Relaxed surfaces of Ni8Zn3GeSi12 (P1)

Miller indices refer to the conventional cell with roughly a = 7.6 Å, b = 7.6 Å, c = 7.7 Å, alpha = 119.7°, beta = 90.0°, gamma = 119.9°. A slab's termination, or an adsorbate's site, needn't be the most stable one. Unless it was free, the lattice is the bulk crystal's, which may come from another functional.

A (3-21) slab (5 Ge, 40 Ni, 60 Si and 15 Zn atoms), relaxed in r2SCAN with the first 44 atoms held:
120
Lattice="10.8777 0 0 -5.4128 12.1004 0 0 0 26.0004" pbc="T T F"
Zn 4.041 0.545 11.183
Si 1.345 0.556 11.183
Si 6.718 0.551 11.173
Si 9.456 0.568 11.17
Si -1.391 6.586 11.175
Si 1.316 6.579 11.181
Si 4.035 6.619 11.176
Si 6.754 6.628 11.167
Ni -0.048 2.251 11.749
Ni 5.455 2.426 11.821
Ni -2.722 8.404 11.834
Ni 2.577 8.385 11.764
Zn -1.366 4.182 12.368
Zn 1.289 4.177 12.386
Si 4.015 4.194 12.396
Si 6.784 4.188 12.38
Si -4.083 10.243 12.369
Si 1.299 10.235 12.398
Ge 4.053 10.187 12.364
Si -1.387 10.255 12.397
Ni 2.707 12.081 12.933
Ni 5.438 5.942 12.961
Ni -0.01 6.131 13.004
Ni -2.821 12.068 12.997
Si 4.042 1.748 13.59
Si 6.749 1.741 13.597
Si 1.309 1.79 13.583
Si 9.468 1.781 13.592
Si -1.401 7.83 13.585
Si 1.365 7.818 13.599
Zn 4.061 7.807 13.598
Si 6.738 7.813 13.588
Ni 8.01 3.547 14.18
Ni 2.711 3.566 14.249
Ni -0.027 9.513 14.164
Ni 5.475 9.688 14.236
Ge -1.392 5.349 14.779
Si 1.35 5.405 14.785
Si 4.046 5.417 14.813
Si 6.732 5.397 14.813
Zn -1.346 11.445 14.784
Zn 1.309 11.439 14.801
Si -4.074 11.451 14.796
Si 4.035 11.457 14.811
Ni 10.797 0.036 7.154
Ni 2.69 6.233 7.152
Zn 7.124 2.299 7.322
Ge -1.263 7.851 7.438
Si 1.272 7.889 7.614
Si 4.14 7.91 7.611
Si 6.61 7.88 7.646
Si 1.211 1.737 7.683
Si 9.481 1.799 7.689
Zn 4.762 1.435 7.761
Ni -2.694 9.59 8.114
Ni 2.611 9.693 8.113
Ni 0.017 3.532 8.296
Ni 5.491 3.718 8.258
Zn -1.475 5.496 8.564
Si 6.83 5.514 8.583
Si 1.27 5.431 8.717
Si 4.057 5.429 8.699
Si -4.069 11.376 8.719
Si 1.258 11.458 8.739
Si -1.367 11.354 8.753
Si 3.987 11.462 8.754
Ni 2.665 1.11 9.294
Ni 8.052 1.158 9.461
Ni 5.391 7.118 9.462
Ni -0.002 7.275 9.491
Ge 4.034 2.96 9.931
Si 1.369 9.047 9.913
Zn 4.059 9.062 9.916
Si 1.368 2.959 10.007
Si 6.784 3.026 10.012
Si 9.429 3.014 9.966
Si -1.429 8.998 9.951
Zn 6.753 9.046 9.968
Ni 2.7 4.833 10.531
Ni 8.048 4.853 10.525
Ni -0.003 10.74 10.585
Ni 5.434 10.993 10.592
Ni -0.016 1.129 15.304
Ni -2.787 7.21 15.372
Ni 2.661 7.189 15.405
Ni 5.393 1.285 15.452
Si 1.281 2.951 15.951
Si 6.771 2.982 16.023
Si 4.073 8.936 16.017
Si 1.407 9.037 15.958
Si -1.487 9.078 15.955
Zn 9.47 2.944 16.065
Si 3.989 2.981 16.061
Si 6.737 8.969 16.058
Ni 5.38 4.725 16.508
Ni 0.098 4.796 16.634
Ni 2.833 10.799 16.615
Ni -2.971 10.841 16.701
Si 9.47 0.627 17.22
Si -1.399 6.582 17.239
Si 1.309 6.683 17.188
Si 6.749 0.458 17.273
Si 1.172 0.674 17.256
Ge 4.015 0.59 17.366
Zn 6.8 6.54 17.483
Zn 3.958 6.602 17.624
Ni -0.031 8.413 17.586
Ni 7.957 2.326 17.827
Ni 2.53 2.447 17.82
Ni 5.391 8.526 17.864
Ni 5.415 10.996 17.95
Ni 2.234 4.917 18.129
Si -1.613 4.27 18.31
Si 1.277 10.172 18.268
Si 4.203 3.993 18.428
Si 6.584 4.049 18.358
Zn -1.297 10.26 18.404
Si 0.614 3.514 18.535
Si 3.635 9.708 18.524
Si -3.718 9.656 18.557

A (01-2) slab (3 Ge, 24 Ni, 36 Si and 9 Zn atoms), relaxed in r2SCAN with the first 36 atoms held:
72
Lattice="7.6378 0 0 -0.0121 10.8777 0 0 0 25.5349" pbc="T T F"
Ni 3.771 0.035 10.71
Si 1.868 4.146 10.819
Si 5.715 4.172 10.835
Si 1.876 6.865 10.825
Si 5.706 6.859 10.817
Si 5.68 9.554 10.837
Ni -0.013 10.876 10.773
Si 1.891 1.413 10.857
Ge 5.701 1.419 10.891
Ni 3.784 5.464 10.903
Si 1.89 9.584 10.861
Ni 7.618 5.501 10.962
Ni 1.889 2.863 12.734
Si 7.619 4.108 12.749
Si 3.799 6.887 12.74
Si 7.599 6.874 12.742
Ni 1.818 8.213 12.741
Zn 3.783 1.39 12.76
Zn 7.625 1.412 12.759
Ni 5.7 2.894 12.791
Si 3.789 4.118 12.751
Ni 5.755 8.193 12.75
Zn 3.792 9.613 12.76
Si 7.604 9.613 12.756
Ni 7.586 5.484 14.537
Si 1.895 1.43 14.644
Ni 3.814 5.447 14.6
Si 5.682 9.595 14.646
Ni 7.611 0.035 14.73
Si 5.702 1.437 14.652
Si 1.868 4.125 14.664
Si 5.717 4.155 14.688
Ge 1.878 6.868 14.718
Si 5.705 6.862 14.684
Si 1.892 9.621 14.662
Ni 3.807 0.072 14.789
Ni 3.8 0.072 7.095
Si 5.703 9.646 7.138
Si 1.869 9.653 7.147
Ni 7.615 0.075 7.165
Si 1.882 1.347 7.169
Si 5.714 1.349 7.182
Zn 3.782 6.766 8.832
Si 3.788 1.439 8.884
Si 7.624 1.518 8.911
Zn 7.614 4.145 8.946
Zn 7.612 6.851 8.919
Si 3.789 9.508 8.856
Si 7.603 9.496 8.893
Ni 1.948 2.754 8.985
Ni 5.637 2.78 8.962
Si 3.791 4.131 8.994
Ni 1.895 8.295 8.997
Ni 5.679 8.28 8.978
Ni 1.947 2.748 16.519
Ni 5.642 2.781 16.513
Si 3.784 4.132 16.504
Ni 5.675 8.313 16.505
Si 3.813 1.44 16.624
Si 7.6 1.512 16.585
Zn 7.627 4.152 16.561
Zn 7.581 6.86 16.615
Ni 1.892 8.333 16.553
Si 7.601 9.528 16.615
Zn 3.812 6.774 16.698
Si 3.786 9.543 16.651
Si 1.878 1.345 18.309
Si 5.699 9.671 18.349
Ni 3.779 0.073 18.43
Ni 7.629 0.076 18.359
Si 1.867 9.657 18.39
Ge 5.716 1.486 18.52

A (1-21) slab (3 Ge, 24 Ni, 36 Si and 9 Zn atoms), relaxed in r2SCAN with the first 24 atoms held:
72
Lattice="7.6781 0 0 0.024 10.8149 0 0 0 23.6678" pbc="T T F"
Ni 1.817 2.634 10.819
Ni 5.649 2.726 10.847
Zn 7.609 6.734 10.844
Si 3.729 1.316 10.911
Si 7.577 1.325 10.906
Si 3.726 4.025 10.897
Si 7.589 4.039 10.888
Si 3.767 6.743 10.855
Ni 5.634 8.093 10.945
Ni 1.909 8.191 10.913
Si 3.793 9.432 10.859
Si 7.599 9.418 10.867
Ni 3.695 10.695 12.737
Si 1.827 1.335 12.808
Zn 5.629 1.315 12.813
Zn 1.829 4.017 12.786
Si 5.649 4.003 12.793
Ni 3.829 5.412 12.793
Ni 7.482 5.356 12.849
Ge 1.798 6.697 12.764
Si 5.681 6.736 12.774
Si 1.824 9.45 12.801
Si 5.667 9.46 12.8
Ni 7.643 10.749 12.801
Si 7.634 1.23 7.017
Zn 3.735 1.325 6.969
Ni 5.776 2.799 7.02
Si 3.765 4.106 7.002
Si 7.605 4.202 6.95
Ni 5.688 7.979 7.026
Ni 1.824 8.125 7.018
Ni 1.762 2.786 7.071
Si 3.76 6.639 7.085
Si 7.607 6.66 7.065
Si 3.763 9.36 7.127
Si 7.609 9.503 7.078
Ge 5.686 1.297 8.859
Si 1.811 1.362 8.876
Si 5.673 4.017 8.908
Si 1.836 4.058 8.929
Zn 1.824 6.712 8.942
Si 5.704 6.723 8.936
Si 1.835 9.401 8.913
Zn 5.706 9.429 8.917
Ni 3.821 5.32 9.046
Ni 7.536 5.271 8.971
Ni 3.667 10.787 9.003
Ni 0.008 0.001 9.053
Ni 5.656 8.089 14.639
Zn 3.767 1.333 14.722
Si 7.536 1.352 14.709
Ni 1.75 2.676 14.686
Ni 5.72 2.769 14.686
Si 3.717 3.974 14.701
Si 7.601 4.027 14.743
Si 3.774 6.744 14.746
Ni 1.816 8.104 14.667
Si 7.531 6.738 14.782
Si 7.596 9.441 14.766
Si 3.72 9.463 14.777
Ni 3.788 5.283 16.522
Ni 7.658 0.067 16.552
Si 1.805 1.481 16.627
Si 5.648 3.94 16.628
Si 1.813 3.992 16.644
Ni 7.51 5.298 16.572
Si 5.638 6.714 16.594
Si 1.799 9.421 16.598
Zn 1.822 6.752 16.677
Zn 5.667 9.397 16.689
Ni 3.609 10.802 16.669
Ge 5.631 1.382 16.783
